Relaxed surfaces of Cu2MgSiTeSe3 (Cm)

Miller indices refer to the conventional cell with roughly a = 8.3 Å, b = 8.2 Å, c = 6.9 Å, beta = 126.0°. A slab's termination, or an adsorbate's site, needn't be the most stable one. Unless it was free, the lattice is the bulk crystal's, which may come from another functional.

A (001) slab (6 Cu, 3 Mg, 9 Se, 3 Si and 3 Te atoms), relaxed in r2SCAN with the first 12 atoms held:
24
Lattice="5.7989 0 0 -0.0286 5.7988 0 0 0 30.9491" pbc="T T F"
Cu 1.448 1.59 12.703
Cu 4.188 4.343 12.703
Se 2.979 0.205 13.973
Se 5.58 2.819 13.973
Mg 1.257 4.52 15.292
Si 4.309 1.483 15.377
Se 5.594 0.204 16.803
Te 2.881 2.903 16.878
Cu 1.237 1.509 18.246
Cu 4.268 4.554 18.246
Se 0 3.169 19.516
Se 2.601 5.784 19.516
Cu 4.384 4.367 8.297
Se 0.299 2.919 8.378
Se 2.605 5.736 8.373
Mg 4.252 1.548 9.73
Si 1.462 4.319 9.817
Se 2.752 3.044 11.257
Te 0.036 5.725 11.345
Mg 4.198 1.596 20.892
Si 1.352 4.423 20.921
Se 2.465 2.957 22.302
Te 0.189 0.155 22.572
Cu 4.119 4.429 22.59

A (010) slab (6 Cu, 3 Mg, 9 Se, 3 Si and 3 Te atoms), relaxed in r2SCAN:
24
Lattice="6.8464 0 0 -2.021 6.656 0 0 0 26.3853" pbc="T T F"
Se 2.448 0.933 7.077
Cu 0.383 0.568 7.836
Te 1.508 4.228 8.748
Si 3.196 0.062 8.976
Se 5.443 0.761 9.178
Mg -0.709 3.098 9.812
Se 2.182 0.854 10.941
Cu 6.781 0.001 11.033
Cu 2.102 3.316 11.061
Se 4.471 4.241 11.354
Te 5.734 0.944 13.193
Si 5.616 3.469 13.193
Se 1.046 4.004 13.193
Mg 1.102 6.603 13.193
Se 4.471 4.241 15.031
Cu 2.102 3.316 15.325
Cu 6.781 0.001 15.352
Se 2.182 0.854 15.444
Mg -0.709 3.098 16.573
Se 5.443 0.761 17.207
Si 3.196 0.062 17.41
Te 1.508 4.228 17.637
Cu 0.383 0.568 18.549
Se 2.448 0.933 19.308

A (001) slab (6 Cu, 3 Mg, 9 Se, 3 Si and 3 Te atoms), relaxed in r2SCAN with the first 8 atoms held:
24
Lattice="5.7989 0 0 -0.0286 5.7988 0 0 0 29.5806" pbc="T T F"
Cu 1.448 1.59 12.703
Cu 4.188 4.343 12.703
Se 2.979 0.205 13.973
Se 5.58 2.819 13.973
Mg 1.257 4.52 15.292
Si 4.309 1.483 15.377
Se 5.594 0.204 16.803
Te 2.881 2.903 16.878
Cu 0.707 0.982 7.85
Cu 4.792 5.087 7.85
Se 0.116 3.125 8.331
Se 2.646 5.667 8.331
Mg 4.267 1.524 9.633
Si 1.466 4.312 9.856
Se 2.779 3.005 11.202
Te 0.03 5.741 11.345
Cu 1.248 1.499 18.284
Cu 4.277 4.543 18.284
Se 0.008 3.162 19.503
Se 2.609 5.775 19.503
Mg 4.165 1.626 20.923
Si 1.366 4.411 20.966
Se 2.636 3.147 22.304
Te -0.023 5.793 22.5

A (001) slab (6 Cu, 3 Mg, 9 Se, 3 Si and 3 Te atoms), relaxed in r2SCAN with the first 8 atoms held:
24
Lattice="5.7989 0 0 -0.0286 5.7988 0 0 0 29.5806" pbc="T T F"
Cu 1.448 1.59 12.703
Cu 4.188 4.343 12.703
Se 2.979 0.205 13.973
Se 5.58 2.819 13.973
Mg 1.257 4.52 15.292
Si 4.309 1.483 15.377
Se 5.594 0.204 16.803
Te 2.881 2.903 16.878
Cu 0.696 0.975 7.955
Cu 4.798 5.098 7.955
Se 0.119 3.134 8.318
Se 2.637 5.665 8.318
Mg 4.276 1.515 9.649
Si 1.455 4.322 9.839
Se 2.773 3.011 11.191
Te 0.038 5.733 11.364
Cu 1.247 1.498 18.284
Cu 4.278 4.544 18.284
Se 0.007 3.158 19.505
Se 2.612 5.777 19.505
Mg 4.166 1.624 20.932
Si 1.369 4.408 20.963
Se 2.635 3.148 22.308
Te -0.018 5.788 22.5

A (111) slab (8 Cu, 4 Mg, 12 Se, 4 Si and 4 Te atoms), relaxed in r2SCAN with the first 12 atoms held:
32
Lattice="5.7989 0 0 -2.8771 10.2596 0 0 0 26.4203" pbc="T T F"
Se 3.039 0.806 11.262
Cu 1.554 9.098 11.507
Te -0.09 7.185 11.905
Mg 1.535 4.968 12.366
Se -0.159 3.006 12.674
Cu 1.372 1.155 12.994
Se 2.997 9.415 13.426
Si -1.517 7.569 13.935
Se 3.01 5.686 14.395
Cu 4.402 3.718 14.64
Te 2.758 1.805 15.038
Mg 1.506 9.847 15.499
Se 0.114 9.815 7.287
Se 0.177 6.095 7.854
Si 0.974 8.109 8.305
Te -0.232 2.318 8.62
Cu 1.207 4.344 9.028
Mg 1.457 0.216 9.236
Se 2.829 8.301 9.583
Cu -1.252 6.501 9.737
Se 3.104 4.589 10.352
Si 4.337 2.664 10.768
Se -0.136 7.822 15.769
Cu 1.681 6.144 16.384
Se 0.103 4.113 16.503
Si 1.267 2.184 17.047
Cu -1.905 7.946 17.263
Se 0.176 0.176 17.514
Mg 3.697 4.686 17.824
Cu 4.161 1.268 18.295
Te 2.331 6.831 18.746
Se 2.486 2.636 18.936

A (11-2) slab (8 Cu, 4 Mg, 12 Se, 4 Si and 4 Te atoms), relaxed in r2SCAN with the first 12 atoms held:
32
Lattice="5.7989 0 0 -2.7913 10.3692 0 0 0 26.5341" pbc="T T F"
Te -0.061 2.178 11.272
Cu 4.351 4.305 11.546
Se 0.219 6.023 11.962
Mg -1.257 8.165 12.168
Se 0.234 10.227 12.652
Cu 1.583 1.731 13.174
Se 2.82 3.813 13.36
Si 1.49 5.644 13.863
Te 2.918 7.647 14.372
Cu 1.531 9.773 14.646
Se 0.19 1.122 15.062
Mg 4.514 3.265 15.268
Se -0.115 3.229 7.302
Te 0.01 7.162 7.789
Si -0.933 4.983 8.293
Se 3.116 0.518 8.811
Mg 1.659 2.624 9.097
Cu -1.098 9.014 9.065
Se 3.022 4.851 9.588
Cu 1.371 6.682 9.913
Se 2.769 8.656 10.307
Si 4.288 0.195 10.74
Se 0.15 5.387 15.717
Se -0.026 9.234 16.417
Cu -1.499 7.14 16.461
Si 1.524 0.744 16.95
Cu 1.933 5.506 17.207
Te 2.724 2.929 17.489
Mg 2.143 8.58 17.76
Cu 4.585 1.687 18.37
Se 3.383 6.585 18.569
Se 0.395 0.203 18.868
